Relaxed point defects in Zn2SeS (P-4m2)

Each is one defect in a periodic cell, named by the atoms that it adds and removes. Nearby atoms may have rearranged, and its site needn't be the most stable one. Unless it was free, the lattice is the bulk crystal's, which may come from another functional.

P in place of one S atom (PS11Se12Zn24, charge -1), relaxed in r2SCAN:
48
Lattice="-3.9086 -7.8171 -5.5267 3.9086 -7.8171 5.5267 -7.8171 3.9086 5.5267" pbc="T T T"
S -1.958 -9.784 -2.766
S -5.879 -5.871 -2.793
Zn -1.955 -11.721 -1.472
Zn -1.951 -7.758 -1.501
Zn -1.945 -3.976 -1.493
Zn -5.841 -3.931 -1.466
Zn -5.843 -7.791 -1.444
Se -0.021 -11.741 -0.014
Se -3.901 -7.837 0.022
Se -0.007 -7.825 0.015
Se -7.792 -3.922 -0.026
Se -3.907 -3.888 0.012
Se 0.003 -3.898 0.019
Zn 0.018 -9.786 1.444
Zn -7.828 -5.853 1.448
Zn -3.92 -5.857 1.441
Zn 0.009 -5.86 1.439
Zn 0.079 -13.687 1.5
Zn -3.913 -9.776 1.462
Zn -7.882 -1.954 1.475
Zn -3.911 -1.947 1.46
Zn 0.009 -1.944 1.456
S -1.954 -5.853 2.746
S -5.869 -9.792 2.772
S -1.942 -9.778 2.756
S -5.866 -5.855 2.766
P -9.756 -1.955 2.766
S -5.857 -1.945 2.75
S -1.947 -1.939 2.776
Zn -1.95 -7.812 4.047
Zn -5.871 -11.751 4.1
Zn -5.879 -7.816 4.081
Zn 1.964 -7.83 4.059
Zn -5.892 -3.888 4.069
Zn -1.956 -3.905 4.071
Zn -5.878 -0.008 4.079
Se -3.897 -7.809 5.489
Se 0.003 -7.821 5.51
Se 3.888 -7.814 5.517
Se -3.915 -3.907 5.518
Se -0.005 -3.908 5.52
Se -3.909 0.003 5.523
Zn -3.923 -5.875 6.965
Zn -0.01 -5.869 6.973
Zn -3.905 -1.952 6.982
S -5.862 -5.861 8.285
S -1.96 -5.869 8.283
S -5.857 -1.957 8.289

P in place of one S atom (PS11Se12Zn24, charge +1), loosely relaxed in r2SCAN:
48
Lattice="-3.9086 -7.8171 -5.5267 3.9086 -7.8171 5.5267 -7.8171 3.9086 5.5267" pbc="T T T"
S -5.843 -5.918 -2.844
Zn -5.754 -3.949 -1.602
Zn -5.9 -7.792 -1.449
Zn -1.935 -12.22 -1.076
Zn -1.885 -3.47 -1.085
Zn -1.975 -7.512 -0.917
Se -7.695 -3.927 -0.219
Se -7.847 -7.772 0.035
Se -3.912 -3.939 0.016
Se -4.039 -7.817 0.146
Se 0.095 -7.807 0.142
Zn 0.04 -13.874 1.423
Zn -7.777 -5.729 1.363
Zn -7.795 -2.105 1.394
Zn -0.017 -1.785 1.425
Zn -3.915 -9.79 1.521
Zn -0.034 -9.82 1.465
Zn -0.057 -5.847 1.545
Zn -3.917 -1.952 1.47
Zn -3.97 -5.852 1.56
S -9.753 -5.012 2.516
P -9.734 -2.761 2.518
S -5.884 -9.779 2.763
S -1.937 -9.755 2.752
S -1.998 -5.864 2.811
S -5.928 -5.829 2.818
S -5.866 -1.959 2.753
S -1.939 -1.929 2.769
Zn -5.844 -11.751 4.026
Zn 1.859 -7.861 3.959
Zn -5.847 -7.831 4.055
Zn -1.993 -7.836 4.115
Zn -5.861 -3.868 4.088
Zn -1.978 -3.886 4.064
Zn -5.841 -0.01 4.051
Se -0.009 -7.845 5.505
Se -3.904 -3.908 5.537
Se -0.04 -3.891 5.547
Se -7.751 -7.891 5.594
Se -3.939 -7.873 5.557
Se -7.719 0.026 5.642
Zn -3.866 -5.89 6.94
Zn -0.017 -5.897 6.972
Zn -3.88 -1.941 6.963
S -5.86 -5.929 8.234
S -1.949 -5.896 8.268
S -5.861 -1.956 8.269
Se -3.995 -3.932 10.835

P in place of one S atom (PS11Se12Zn24, charge +3), loosely relaxed in r2SCAN:
48
Lattice="-3.9086 -7.8171 -5.5267 3.9086 -7.8171 5.5267 -7.8171 3.9086 5.5267" pbc="T T T"
S -5.893 -5.9 -2.805
Zn -5.76 -3.891 -1.612
Zn -5.956 -7.814 -1.456
Zn -1.908 -3.399 -1.063
Zn -1.928 -12.239 -1.046
Zn -1.981 -7.92 -0.928
Se -7.712 -3.907 -0.207
Se -3.939 -11.681 0.025
Se -7.865 -7.787 0.048
Se -3.929 -3.932 -0.008
Se 0.076 -11.785 0.119
Se -4.051 -7.794 0.082
Zn -7.634 -5.761 1.325
Zn -7.687 -2.069 1.416
Zn -0.12 -1.841 1.402
Zn -0.065 -13.833 1.487
Zn -3.926 -9.765 1.532
Zn -0.012 -9.779 1.503
Zn -3.933 -5.846 1.543
Zn -3.918 -1.95 1.451
Zn -0.088 -5.84 1.556
P -9.731 -2.878 2.329
S -9.738 -5.002 2.434
S -1.94 -9.713 2.743
S -5.888 -9.767 2.771
S -5.88 -5.856 2.824
S -2.006 -5.862 2.824
S -5.835 -1.969 2.779
S -1.965 -1.937 2.774
Zn -5.842 -11.745 4
Zn 1.866 -7.801 3.984
Zn -5.857 -7.844 4.084
Zn -1.984 -7.816 4.133
Zn -5.805 -3.902 4.084
Zn -1.973 -3.888 4.079
Zn -5.84 0.001 4.052
Se -0.001 -7.827 5.521
Se -3.942 -7.872 5.581
Se -7.726 -3.871 5.606
Se -3.891 -3.904 5.551
Se -7.731 0.018 5.619
Zn -3.866 -5.874 6.951
Zn -0.045 -5.869 6.966
Zn -3.896 -1.945 6.981
S -5.84 -5.867 8.25
S -1.956 -5.888 8.278
S -5.876 -1.932 8.262
Se -3.962 -3.908 10.882

P in place of one S atom (PS11Se12Zn24, atomic moments summing to 0.7 μB), relaxed in r2SCAN:
48
Lattice="-3.9086 -7.8171 -5.5267 3.9086 -7.8171 5.5267 -7.8171 3.9086 5.5267" pbc="T T T"
S -1.96 -9.752 -2.771
S -5.9 -5.872 -2.798
Zn -1.971 -11.715 -1.475
Zn -5.867 -7.802 -1.466
Zn -5.864 -3.926 -1.473
Zn -1.968 -7.752 -1.44
Zn -1.947 -3.947 -1.448
Se -3.929 -7.843 0.009
Se -0.001 -7.821 0.005
Se -7.81 -3.911 -0.02
Se -3.915 -3.908 -0.013
Zn -0.01 -9.798 1.425
Zn -7.826 -5.851 1.447
Zn -3.933 -5.873 1.437
Zn 0 -5.865 1.449
Zn -3.912 -1.947 1.447
Zn 0.035 -13.664 1.492
Zn -3.916 -9.787 1.455
Zn -7.868 -1.93 1.474
Zn 0.003 -1.935 1.459
S -1.948 -9.783 2.744
S -1.967 -5.854 2.734
P -9.771 -1.969 2.739
S -5.853 -1.951 2.737
S -5.87 -9.787 2.756
S -5.87 -5.861 2.761
S -1.955 -1.949 2.753
Zn -1.947 -7.814 4.03
Zn 1.957 -7.833 4.047
Zn -5.871 -11.742 4.076
Zn -5.868 -7.822 4.074
Zn -5.883 -3.896 4.056
Zn -1.964 -3.91 4.064
Zn -5.866 -0.009 4.062
Se -7.841 -7.834 5.487
Se -3.887 -7.808 5.481
Se 0.003 -7.835 5.491
Se 3.889 -7.812 5.508
Se -3.918 -3.915 5.512
Se -0.014 -3.909 5.508
Se -7.805 0.003 5.531
Se -3.917 0.007 5.516
Zn -3.922 -5.876 6.963
Zn -0.021 -5.877 6.953
Zn -3.908 -1.956 6.972
S -5.877 -5.893 8.266
S -1.959 -5.869 8.274
S -5.858 -1.953 8.279

P in place of one S atom (PS11Se12Zn24, charge +2, atomic moments summing to 0.6 μB), loosely relaxed in r2SCAN:
48
Lattice="-3.9086 -7.8171 -5.5267 3.9086 -7.8171 5.5267 -7.8171 3.9086 5.5267" pbc="T T T"
S -5.883 -5.898 -2.806
Zn -5.757 -3.909 -1.593
Zn -5.929 -7.801 -1.453
Zn -1.929 -12.243 -1.055
Zn -1.904 -3.395 -1.07
Zn -1.96 -7.873 -0.919
Se -7.709 -3.908 -0.2
Se -3.941 -11.687 0.019
Se -7.853 -7.779 0.046
Se -3.919 -3.934 0.009
Se 0.071 -11.801 0.1
Se -4.036 -7.802 0.102
Zn -7.661 -5.744 1.333
Zn -7.696 -2.079 1.405
Zn -0.095 -1.804 1.41
Zn -0.052 -13.861 1.463
Zn -3.925 -9.777 1.527
Zn -0.03 -9.804 1.476
Zn -3.934 -5.849 1.545
Zn -0.08 -5.835 1.545
Zn -3.916 -1.941 1.452
P -9.729 -2.84 2.391
S -9.743 -5.001 2.46
S -1.943 -9.733 2.747
S -5.887 -9.769 2.769
S -1.999 -5.868 2.821
S -5.887 -5.845 2.822
S -5.835 -1.954 2.777
S -1.958 -1.932 2.779
Zn -5.854 -11.743 4.019
Zn 1.844 -7.828 3.96
Zn -5.854 -7.84 4.077
Zn -2.004 -7.832 4.127
Zn -5.812 -3.884 4.076
Zn -1.973 -3.893 4.074
Zn -5.841 0.01 4.058
Se -0.016 -7.827 5.51
Se -3.893 -3.904 5.548
Se -3.949 -7.87 5.582
Se -7.705 -3.88 5.634
Se -7.732 0.033 5.63
Zn -3.865 -5.879 6.946
Zn -0.035 -5.876 6.965
Zn -3.889 -1.944 6.975
S -5.859 -5.888 8.231
S -1.952 -5.883 8.278
S -5.875 -1.94 8.259
Se -3.998 -3.914 10.856
